Relaxed structures: P-4m2 InGaAs2(100) [zincblende (110)] on C2/m AlWO4(20-1)

3 cells of InGaAs2(100) on 2 of AlWO4(20-1), with [001] along [010]; the film is strained by +1.7% and −3.7% in the plane and +1.3% along its normal. The learned potential PET-MAD placed the film on the substrate, for up to three pairs of terminations. DFT then relaxed up to 6 Å on each side of the interface, with the rest of the substrate held and the rest of the film rigid, and the same atoms of each slab alone.

The interface (28 Al, 36 As, 18 Ga, 18 In, 112 O and 28 W atoms), relaxed in r2SCAN+rVV10:
240
Lattice="5.7096 0 0 0 12.6005 0 0 0 61.44" pbc="T T F"
O 0.003 0.028 6.691
O 2.857 6.328 6.691
O -0.001 6.24 6.941
O 2.854 12.54 6.941
O 1.408 1.936 8.066
O 4.301 1.933 8.065
O 1.464 4.305 8.06
O 4.245 4.303 8.06
W 1.528 6.264 8.083
W 4.185 6.264 8.08
O 1.446 8.233 8.065
O 4.263 8.236 8.066
O 1.391 10.604 8.06
O 4.318 10.605 8.06
W 1.33 12.564 8.08
W 4.383 12.565 8.083
Al 0 3.148 8.266
Al 2.855 9.448 8.266
Al 2.855 3.077 8.427
Al 0 9.378 8.427
O 0 6.297 9.437
O 2.855 12.597 9.437
O 2.853 6.253 9.561
O 5.708 12.553 9.561
O 5.707 3.159 10.038
O 2.853 9.459 10.038
O 2.856 3.108 10.211
O 0.001 9.408 10.211
Al 2.854 0.025 11.363
Al 5.709 6.325 11.363
O 1.387 1.226 11.454
O 4.321 1.225 11.455
W 1.299 3.134 11.525
W 4.411 3.133 11.525
O 1.399 5.04 11.458
O 4.31 5.04 11.459
O 1.466 7.525 11.455
O 4.242 7.527 11.454
W 1.556 9.433 11.525
W 4.154 9.434 11.525
O 1.456 11.34 11.459
O 4.254 11.34 11.458
Al 2.854 6.242 11.568
Al 5.709 12.543 11.568
O 2.855 3.146 12.804
O 0 9.446 12.804
O 0 3.112 12.993
O 2.855 9.412 12.993
O 2.855 0.006 13.294
O 0 6.307 13.294
O 2.855 6.273 13.482
O 0 12.573 13.482
Al 2.855 3.166 14.677
Al 0 9.466 14.677
O 1.448 1.886 14.786
O 4.261 1.886 14.786
O 1.407 4.386 14.776
O 4.303 4.386 14.776
W 1.302 6.286 14.781
W 4.407 6.286 14.781
O 1.407 8.186 14.786
O 4.303 8.186 14.786
O 1.448 10.686 14.776
O 4.261 10.686 14.776
W 1.552 12.586 14.781
W 4.157 12.586 14.781
Al 0 3.106 14.885
Al 2.855 9.406 14.885
O 0 -0.001 16.079
O 2.855 6.3 16.079
O 0 6.266 16.268
O 2.855 12.566 16.268
O 2.855 3.16 16.569
O 0 9.46 16.569
O 0 3.126 16.758
O 2.855 9.426 16.758
Al 0 0.02 17.952
Al 2.855 6.32 17.952
O 1.448 1.239 18.051
O 4.261 1.239 18.051
W 1.552 3.14 18.056
W 4.157 3.14 18.056
O 1.448 5.04 18.061
O 4.261 5.04 18.061
O 1.407 7.54 18.051
O 4.303 7.54 18.051
W 1.302 9.44 18.056
W 4.407 9.44 18.056
O 1.407 11.34 18.061
O 4.303 11.34 18.061
Al 0 6.26 18.16
Al 2.855 12.56 18.16
O 0 3.153 19.354
O 2.855 9.453 19.354
O 2.855 3.119 19.543
O 0 9.419 19.543
O 0 0.014 19.844
O 2.855 6.314 19.844
O 0 6.28 20.033
O 2.855 12.58 20.033
Al 0 3.173 21.227
Al 2.855 9.473 21.227
O 1.407 1.893 21.336
O 4.303 1.893 21.336
O 1.448 4.393 21.326
O 4.261 4.393 21.326
W 1.552 6.293 21.331
W 4.157 6.293 21.331
O 1.448 8.194 21.336
O 4.261 8.194 21.336
O 1.407 10.693 21.326
O 4.303 10.693 21.326
W 1.302 12.593 21.331
W 4.407 12.593 21.331
Al 2.855 3.113 21.435
Al 0 9.413 21.435
O 2.855 0.006 22.629
O 0 6.307 22.629
O 2.855 6.273 22.818
O 0 12.573 22.818
O 0 3.167 23.119
O 2.855 9.467 23.119
O 2.855 3.133 23.308
O 0 9.433 23.308
Al 2.856 0.035 24.538
Al 5.706 6.328 24.533
O 1.406 1.249 24.622
O 4.304 1.249 24.618
W 1.297 3.15 24.588
W 4.414 3.15 24.587
O 1.401 5.051 24.637
O 4.303 5.05 24.632
O 1.442 7.549 24.635
O 4.261 7.55 24.629
W 1.556 9.45 24.595
W 4.153 9.45 24.595
O 1.453 11.349 24.641
O 4.257 11.349 24.637
Al 5.709 12.568 24.739
Al 2.853 6.269 24.759
O 2.858 3.171 25.861
O 5.706 9.472 25.924
O 5.707 3.127 26.081
O 2.857 9.425 26.093
O 2.865 0.026 26.471
O 5.688 6.321 26.474
O 2.852 6.302 26.649
O 5.705 12.585 26.628
Al 2.863 3.208 27.648
Al 5.707 9.496 27.74
O 1.485 1.966 27.943
Al 0.005 3.134 27.923
O 1.428 4.365 27.939
Al 2.85 9.427 27.873
W 1.543 0.029 27.96
W 4.166 0.024 27.982
O 4.235 1.973 27.973
O 4.286 4.356 27.981
W 1.28 6.306 27.972
W 4.413 6.312 27.996
O 1.394 8.259 28.07
O 4.306 8.266 28.1
O 1.451 10.667 28.065
O 4.255 10.665 28.078
O 5.707 0.136 29.132
O 2.845 6.244 29.243
O 5.701 6.081 29.431
O 2.853 0.189 29.458
As 0.856 3.27 31.012
In 2.238 5.525 31.354
As 0.764 7.657 31.416
In 2.188 1.028 31.485
As 0.632 11.559 31.466
In 2.199 9.664 32.087
Ga 5.415 3.299 33.241
As 4.027 5.379 33.318
As 4.024 1.217 33.376
Ga 5.376 7.452 33.548
Ga 5.365 11.737 33.641
As 4.128 9.591 33.714
In 2.528 1.294 35.53
As 0.883 3.319 35.499
In 2.547 5.339 35.502
As 0.965 7.431 35.638
In 2.409 9.588 35.66
As 0.995 11.77 35.677
As 4.029 1.21 37.678
Ga 5.339 3.31 37.678
As 4.029 5.41 37.678
Ga 5.339 7.51 37.678
As 4.029 9.611 37.678
Ga 5.339 11.71 37.678
In 2.483 1.187 39.77
As 0.947 3.29 39.77
In 2.483 5.387 39.77
As 0.947 7.491 39.77
In 2.483 9.588 39.77
As 0.947 11.691 39.77
As 4.029 1.21 41.862
Ga 5.339 3.31 41.862
As 4.029 5.41 41.862
Ga 5.339 7.51 41.862
As 4.029 9.611 41.862
Ga 5.339 11.71 41.862
In 2.483 1.187 43.954
As 0.947 3.29 43.954
In 2.483 5.387 43.954
As 0.947 7.491 43.954
In 2.483 9.588 43.954
As 0.947 11.691 43.954
As 4.029 1.21 46.046
Ga 5.339 3.31 46.046
As 4.029 5.41 46.046
Ga 5.339 7.51 46.046
As 4.029 9.611 46.046
Ga 5.339 11.71 46.046
In 2.483 1.187 48.139
As 0.947 3.29 48.138
In 2.483 5.387 48.139
As 0.947 7.491 48.138
In 2.483 9.588 48.139
As 0.947 11.691 48.138
Ga 5.319 3.297 50.196
Ga 5.319 7.497 50.196
Ga 5.319 11.697 50.196
As 3.994 1.196 50.267
As 3.994 5.397 50.267
As 3.994 9.597 50.267
As 0.957 3.292 52.262
As 0.957 7.492 52.262
As 0.957 11.692 52.262
In 2.513 1.192 52.464
In 2.513 5.392 52.464
In 2.513 9.592 52.464
Ga 4.943 3.293 53.974
Ga 4.943 7.493 53.974
Ga 4.943 11.693 53.974
As 3.875 1.191 54.744
As 3.875 5.391 54.744
As 3.875 9.591 54.744

The strained slab of P-4m2 InGaAs2(100) [zincblende (110)] alone (36 As, 18 Ga and 18 In atoms), relaxed in r2SCAN+rVV10:
72
Lattice="5.7096 0 0 0 12.6005 0 0 0 38.4" pbc="T T F"
As 0.679 3.328 7.428
As 0.679 7.529 7.428
As 0.679 11.729 7.428
In 2.054 1.23 8.045
In 2.053 5.43 8.046
In 2.054 9.63 8.045
As 4.021 1.23 9.716
Ga 5.344 3.331 9.667
As 4.021 5.431 9.716
Ga 5.344 7.531 9.667
As 4.021 9.631 9.716
Ga 5.344 11.731 9.667
In 2.463 1.231 11.83
As 0.914 3.332 11.806
In 2.463 5.431 11.83
As 0.914 7.532 11.806
In 2.463 9.632 11.83
As 0.914 11.732 11.806
As 4.018 1.235 13.905
Ga 5.328 3.335 13.905
As 4.018 5.435 13.905
Ga 5.328 7.535 13.905
As 4.018 9.635 13.905
Ga 5.328 11.735 13.905
In 2.472 1.212 15.998
As 0.936 3.315 15.997
In 2.472 5.412 15.998
As 0.936 7.515 15.997
In 2.472 9.612 15.998
As 0.936 11.716 15.997
As 4.018 1.235 18.09
Ga 5.328 3.335 18.089
As 4.018 5.435 18.09
Ga 5.328 7.535 18.089
As 4.018 9.635 18.09
Ga 5.328 11.735 18.089
In 2.472 1.212 20.182
As 0.936 3.315 20.182
In 2.472 5.412 20.182
As 0.936 7.515 20.182
In 2.472 9.612 20.182
As 0.936 11.716 20.182
As 4.018 1.235 22.274
Ga 5.328 3.335 22.274
As 4.018 5.435 22.274
Ga 5.328 7.535 22.274
As 4.018 9.635 22.274
Ga 5.328 11.735 22.274
In 2.472 1.212 24.366
As 0.936 3.315 24.366
In 2.472 5.412 24.366
As 0.936 7.515 24.366
In 2.472 9.612 24.366
As 0.936 11.716 24.366
Ga 5.308 3.321 26.423
Ga 5.308 7.521 26.423
Ga 5.308 11.722 26.423
As 3.983 1.221 26.494
As 3.983 5.421 26.494
As 3.983 9.621 26.494
As 0.946 3.317 28.489
As 0.946 7.517 28.489
As 0.946 11.717 28.489
In 2.502 1.217 28.692
In 2.502 5.417 28.692
In 2.502 9.617 28.692
Ga 4.932 3.318 30.202
Ga 4.932 7.518 30.202
Ga 4.932 11.718 30.202
As 3.864 1.216 30.971
As 3.864 5.416 30.971
As 3.864 9.616 30.971

The interface (28 Al, 36 As, 18 Ga, 18 In, 112 O and 28 W atoms), relaxed in r2SCAN+rVV10:
240
Lattice="5.7096 0 0 0 12.6005 0 0 0 61.44" pbc="T T F"
O 0.003 0.028 6.86
O 2.857 6.328 6.86
O -0.001 6.24 7.11
O 2.854 12.54 7.11
O 1.408 1.936 8.235
O 4.301 1.933 8.234
O 1.464 4.305 8.229
O 4.245 4.303 8.229
W 4.185 6.264 8.249
O 1.446 8.233 8.234
O 4.263 8.236 8.235
O 1.391 10.604 8.229
O 4.318 10.605 8.229
W 1.33 12.564 8.249
W 1.528 6.264 8.252
W 4.383 12.565 8.252
Al 0 3.148 8.435
Al 2.855 9.448 8.435
Al 2.855 3.077 8.596
Al 0 9.378 8.596
O 0 6.297 9.606
O 2.855 12.597 9.606
O 2.853 6.253 9.73
O 5.708 12.553 9.73
O 5.707 3.159 10.207
O 2.853 9.459 10.207
O 2.856 3.108 10.38
O 0.001 9.408 10.38
Al 2.854 0.025 11.532
Al 5.709 6.325 11.532
O 1.387 1.226 11.624
O 4.321 1.225 11.624
O 1.399 5.04 11.627
O 4.31 5.04 11.628
O 1.466 7.525 11.624
O 4.242 7.527 11.624
O 1.456 11.34 11.628
O 4.254 11.34 11.627
W 1.299 3.134 11.694
W 4.411 3.133 11.694
Al 2.854 6.242 11.737
W 1.556 9.433 11.694
W 4.154 9.434 11.694
Al 5.709 12.543 11.737
O 2.855 3.146 12.973
O 0 9.446 12.973
O 0 3.112 13.162
O 2.855 9.412 13.162
O 2.855 0.006 13.463
O 0 6.307 13.463
O 2.855 6.273 13.652
O 0 12.573 13.652
Al 2.855 3.166 14.846
Al 0 9.466 14.846
O 1.407 4.386 14.945
O 4.303 4.386 14.945
W 1.302 6.286 14.95
W 4.407 6.286 14.95
O 1.448 10.686 14.945
O 4.261 10.686 14.945
W 1.552 12.586 14.95
W 4.157 12.586 14.95
O 1.448 1.886 14.955
O 4.261 1.886 14.955
O 1.407 8.186 14.955
O 4.303 8.186 14.955
Al 0 3.106 15.054
Al 2.855 9.406 15.054
O 0 -0.001 16.248
O 2.855 6.3 16.248
O 0 6.266 16.437
O 2.855 12.566 16.437
O 2.855 3.16 16.738
O 0 9.46 16.738
O 0 3.126 16.927
O 2.855 9.426 16.927
Al 0 0.02 18.121
Al 2.855 6.32 18.121
O 1.448 1.239 18.22
O 4.261 1.239 18.22
W 1.552 3.14 18.225
W 4.157 3.14 18.225
O 1.448 5.04 18.23
O 4.261 5.04 18.23
O 1.407 7.54 18.22
O 4.303 7.54 18.22
W 1.302 9.44 18.225
W 4.407 9.44 18.225
O 1.407 11.34 18.23
O 4.303 11.34 18.23
Al 0 6.26 18.329
Al 2.855 12.56 18.329
O 0 3.153 19.523
O 2.855 9.453 19.523
O 2.855 3.119 19.712
O 0 9.419 19.712
O 0 0.014 20.013
O 2.855 6.314 20.013
O 0 6.28 20.202
O 2.855 12.58 20.202
Al 0 3.173 21.396
Al 2.855 9.473 21.396
O 1.407 1.893 21.505
O 4.303 1.893 21.505
O 1.448 4.393 21.495
O 4.261 4.393 21.495
W 1.552 6.293 21.5
W 4.157 6.293 21.5
O 1.448 8.194 21.505
O 4.261 8.194 21.505
O 1.407 10.693 21.495
O 4.303 10.693 21.495
W 1.302 12.593 21.5
W 4.407 12.593 21.5
Al 2.855 3.113 21.604
Al 0 9.413 21.604
O 2.855 0.006 22.798
O 0 6.307 22.798
O 2.855 6.273 22.987
O 0 12.573 22.987
O 0 3.167 23.288
O 2.855 9.467 23.288
O 2.855 3.133 23.477
O 0 9.433 23.477
Al 2.855 0.031 24.719
Al 5.709 6.333 24.7
O 1.407 1.243 24.796
O 4.305 1.242 24.806
W 1.298 3.147 24.759
W 4.41 3.147 24.76
O 1.402 5.044 24.799
O 4.302 5.046 24.813
O 4.257 7.548 24.802
O 1.447 7.551 24.788
W 1.561 9.451 24.763
W 4.149 9.451 24.764
O 1.453 11.353 24.81
O 4.26 11.354 24.82
Al 2.847 6.267 24.902
Al 0.005 12.566 24.911
O 2.85 3.159 26.083
O 0.004 9.489 26.066
O 0.003 3.089 26.251
O 2.849 9.428 26.27
O 0.014 6.32 26.608
O 2.845 0.026 26.66
O 2.821 6.285 26.797
O 0.019 12.588 26.834
Al 2.849 3.192 27.897
Al 0.002 9.498 27.856
Al 5.708 3.104 28.022
O 4.314 4.352 28.149
W 1.284 6.303 28.144
W 4.403 6.302 28.088
O 4.339 8.247 28.14
Al 2.852 9.398 28.083
W 1.546 0 28.19
O 1.379 4.352 28.203
O 1.359 8.251 28.2
W 4.159 12.599 28.159
O 1.47 1.969 28.28
O 4.242 1.971 28.277
O 1.452 10.637 28.268
O 4.266 10.634 28.259
O 2.857 6.329 29.317
O 5.705 0.019 29.384
O 5.623 6.291 29.692
O 2.921 12.572 29.769
As 3.275 4.203 31.045
As 3.322 8.528 31.014
Ga 4.616 6.342 31.322
As 3.555 0.056 31.487
Ga 4.466 2.337 31.895
Ga 4.503 10.401 31.875
In 2 4.316 33.332
In 2.007 8.399 33.291
In 1.777 0.056 33.446
As 0.362 6.361 33.378
As 0.41 2.229 33.622
As 0.419 10.479 33.624
As 3.429 0.059 35.511
As 3.439 4.296 35.531
Ga 4.818 6.367 35.524
As 3.428 8.427 35.513
Ga 4.711 2.185 35.629
Ga 4.709 10.531 35.628
In 1.909 0.052 37.648
As 0.373 2.155 37.647
In 1.909 4.252 37.648
As 0.373 6.355 37.647
In 1.909 8.452 37.648
As 0.373 10.555 37.647
As 3.456 0.075 39.74
Ga 4.766 2.175 39.74
As 3.456 4.275 39.74
Ga 4.766 6.375 39.74
As 3.456 8.475 39.74
Ga 4.766 10.575 39.74
In 1.909 0.052 41.832
As 0.373 2.155 41.832
In 1.909 4.252 41.832
As 0.373 6.355 41.832
In 1.909 8.452 41.832
As 0.373 10.555 41.832
As 3.456 0.075 43.924
Ga 4.766 2.175 43.924
As 3.456 4.275 43.924
Ga 4.766 6.375 43.924
As 3.456 8.475 43.924
Ga 4.766 10.575 43.924
In 1.909 0.052 46.016
As 0.373 2.155 46.016
In 1.909 4.252 46.016
As 0.373 6.355 46.016
In 1.909 8.452 46.016
As 0.373 10.555 46.016
As 3.456 0.075 48.108
Ga 4.766 2.175 48.108
As 3.456 4.275 48.108
Ga 4.766 6.375 48.108
As 3.456 8.475 48.108
Ga 4.766 10.575 48.108
In 1.901 0.071 50.184
As 0.352 2.172 50.207
In 1.901 4.271 50.184
As 0.352 6.372 50.207
In 1.901 8.472 50.184
As 0.352 10.572 50.207
As 3.458 0.07 52.297
Ga 4.782 2.171 52.346
As 3.458 4.27 52.297
Ga 4.782 6.371 52.346
As 3.458 8.471 52.297
Ga 4.782 10.571 52.346
In 1.491 0.07 53.968
In 1.491 4.27 53.968
In 1.491 8.47 53.968
As 0.117 2.168 54.585
As 0.117 6.369 54.585
As 0.117 10.569 54.585

The strained slab of P-4m2 InGaAs2(100) [zincblende (110)] alone (36 As, 18 Ga and 18 In atoms), relaxed in r2SCAN+rVV10:
72
Lattice="5.7096 0 0 0 12.6005 0 0 0 38.4" pbc="T T F"
As 3.288 0.058 7.43
As 3.288 4.258 7.43
As 3.288 8.458 7.431
Ga 4.345 2.158 8.214
Ga 4.345 6.357 8.214
Ga 4.345 10.558 8.214
In 1.921 0.058 9.707
In 1.921 4.258 9.707
In 1.921 8.458 9.707
As 0.371 2.158 9.917
As 0.371 6.358 9.917
As 0.371 10.558 9.917
As 3.407 0.059 11.898
As 3.407 4.259 11.898
As 3.407 8.46 11.898
Ga 4.728 2.16 11.982
Ga 4.728 6.36 11.982
Ga 4.728 10.56 11.982
In 1.892 0.051 14.035
As 0.356 2.154 14.034
In 1.892 4.251 14.035
As 0.356 6.354 14.034
In 1.892 8.451 14.035
As 0.356 10.555 14.034
As 3.439 0.074 16.126
Ga 4.749 2.174 16.126
As 3.439 4.274 16.126
Ga 4.749 6.374 16.126
As 3.439 8.474 16.126
Ga 4.749 10.574 16.126
In 1.892 0.051 18.219
As 0.356 2.154 18.218
In 1.892 4.251 18.219
As 0.356 6.354 18.218
In 1.892 8.451 18.219
As 0.356 10.555 18.218
As 3.439 0.074 20.311
Ga 4.749 2.174 20.31
As 3.439 4.274 20.311
Ga 4.749 6.374 20.31
As 3.439 8.474 20.311
Ga 4.749 10.574 20.31
In 1.892 0.051 22.403
As 0.356 2.154 22.402
In 1.892 4.251 22.403
As 0.356 6.354 22.402
In 1.892 8.451 22.403
As 0.356 10.555 22.402
As 3.439 0.074 24.495
Ga 4.749 2.174 24.495
As 3.439 4.274 24.495
Ga 4.749 6.374 24.495
As 3.439 8.474 24.495
Ga 4.749 10.574 24.495
In 1.884 0.07 26.57
As 0.335 2.171 26.594
In 1.884 4.271 26.57
As 0.335 6.371 26.594
In 1.884 8.471 26.57
As 0.335 10.571 26.594
As 3.442 0.069 28.684
Ga 4.765 2.17 28.733
As 3.442 4.269 28.684
Ga 4.765 6.37 28.733
As 3.442 8.47 28.684
Ga 4.765 10.57 28.733
In 1.474 0.069 30.355
In 1.474 4.269 30.355
In 1.474 8.469 30.355
As 0.1 2.167 30.971
As 0.1 6.368 30.971
As 0.1 10.568 30.971
